Relaxed surfaces of Fe3Pd8 (C2/m)

Miller indices refer to the conventional cell with roughly a = 8.7 Å, b = 3.8 Å, c = 10.0 Å, beta = 105.6°. A slab's termination, or an adsorbate's site, needn't be the most stable one. Unless it was free, the lattice is the bulk crystal's, which may come from another functional.

A (31-2) slab with O added as an adsorbate (12 Fe, 1 O and 32 Pd atoms, net moment 49.7 μB), relaxed in RPBE with the first 22 atoms held:
45
Lattice="7.2839 0 0 0.545 10.05 0 0 0 21.1468" pbc="T T F"
Pd 1.65 0.315 5.924
Pd 6.303 1.284 5.91
Pd 3.709 2.172 5.912
Pd 5.824 4 5.924
Pd 3.07 4.887 5.884
Pd 5.265 6.698 5.916
Pd 2.643 7.655 5.889
Pd 7.337 8.567 5.896
Fe 1.106 3.05 6.129
Fe 0.577 5.871 6.099
Fe 4.777 9.473 6.112
Fe 4.749 5.247 8.137
Fe 1.668 8.872 8.123
Pd 3.202 0.686 8.178
Pd 0.603 1.576 8.207
Fe 5.3 2.472 8.155
Pd 2.711 3.41 8.234
Pd 7.315 4.33 8.175
Pd 2.174 6.134 8.2
Pd 6.836 7.089 8.171
Pd 4.233 7.978 8.191
Pd 6.361 9.809 8.221
Pd 4.807 1.026 10.44
Pd 4.277 3.755 10.4
Pd 6.376 5.583 10.45
Pd 1.158 7.406 10.42
Pd 3.28 9.238 10.446
Pd 0.132 0.073 10.479
Fe 2.23 1.921 10.529
Pd 6.947 2.829 10.474
Fe 1.675 4.684 10.493
Pd 3.782 6.477 10.458
Fe 5.852 8.335 10.52
Fe 2.746 7.732 12.532
Fe 6.403 1.253 12.626
Fe 5.85 4.147 12.59
Pd 1.717 0.408 12.73
Pd 3.828 2.259 12.712
Pd 1.218 3.167 12.728
Pd 3.275 5.007 12.712
Pd 0.702 5.911 12.728
Pd 5.331 6.844 12.723
Pd 7.452 8.639 12.746
Pd 4.864 9.536 12.736
O 6.341 2.745 13.732

A (31-2) slab (12 Fe and 32 Pd atoms, net moment 49.1 μB), relaxed in RPBE with the first 22 atoms held:
44
Lattice="7.2839 0 0 0.545 10.05 0 0 0 21.1468" pbc="T T F"
Pd 1.65 0.315 5.924
Pd 6.303 1.284 5.91
Pd 3.709 2.172 5.912
Pd 5.824 4 5.924
Pd 3.07 4.887 5.884
Pd 5.265 6.698 5.916
Pd 2.643 7.655 5.889
Pd 7.337 8.567 5.896
Fe 1.106 3.05 6.129
Fe 0.577 5.871 6.099
Fe 4.777 9.473 6.112
Fe 4.749 5.247 8.137
Fe 1.668 8.872 8.123
Pd 3.202 0.686 8.178
Pd 0.603 1.576 8.207
Fe 5.3 2.472 8.155
Pd 2.711 3.41 8.234
Pd 7.315 4.33 8.175
Pd 2.174 6.134 8.2
Pd 6.836 7.089 8.171
Pd 4.233 7.978 8.191
Pd 6.361 9.809 8.221
Pd 4.784 1.025 10.449
Pd 4.247 3.749 10.415
Pd 6.353 5.583 10.439
Pd 1.141 7.399 10.427
Pd 0.122 0.07 10.478
Fe 2.208 1.916 10.51
Pd 6.924 2.828 10.475
Fe 1.658 4.683 10.492
Pd 3.755 6.473 10.471
Fe 5.835 8.337 10.526
Pd 3.269 9.231 10.457
Fe 5.85 4.108 12.521
Fe 2.725 7.736 12.536
Fe 6.381 1.291 12.551
Pd 1.691 0.464 12.734
Pd 1.13 3.158 12.728
Pd 3.248 4.986 12.738
Pd 0.651 5.872 12.737
Pd 5.307 6.842 12.725
Pd 3.892 2.272 12.769
Pd 7.449 8.644 12.754
Pd 4.857 9.554 12.762
